Relaxed surfaces of O3B5N3 (Cc)

Miller indices refer to the conventional cell with roughly a = 3.7 Å, b = 29.8 Å, c = 4.3 Å, beta = 115.6°. A slab's termination, or an adsorbate's site, needn't be the most stable one. Unless it was free, the lattice is the bulk crystal's, which may come from another functional.

A (010) slab (10 B, 6 N and 6 O atoms), relaxed in r2SCAN:
22
Lattice="4.3237 0 0 -2.7131 3.3649 0 0 0 26.8489" pbc="T T F"
N 1.683 3.11 6.627
B 2.266 2.028 7.038
O 2.725 1.061 7.726
B 3.887 0.308 7.803
O 0.092 0.176 9.075
B 3.839 0.168 10.302
O 2.47 0.124 10.393
N 0.305 0.172 11.525
B 1.753 0.161 11.555
N 2.468 0.175 12.811
B 3.914 0.177 12.786
N 0.306 0.175 14.038
B 1.752 0.177 14.063
N 2.467 0.172 15.324
B 3.915 0.161 15.293
O 0.308 0.124 16.456
B 1.677 0.168 16.547
O 2.254 0.176 17.774
B 1.725 0.308 19.046
O 0.563 1.061 19.123
B 0.105 2.028 19.811
N -0.479 3.11 20.222
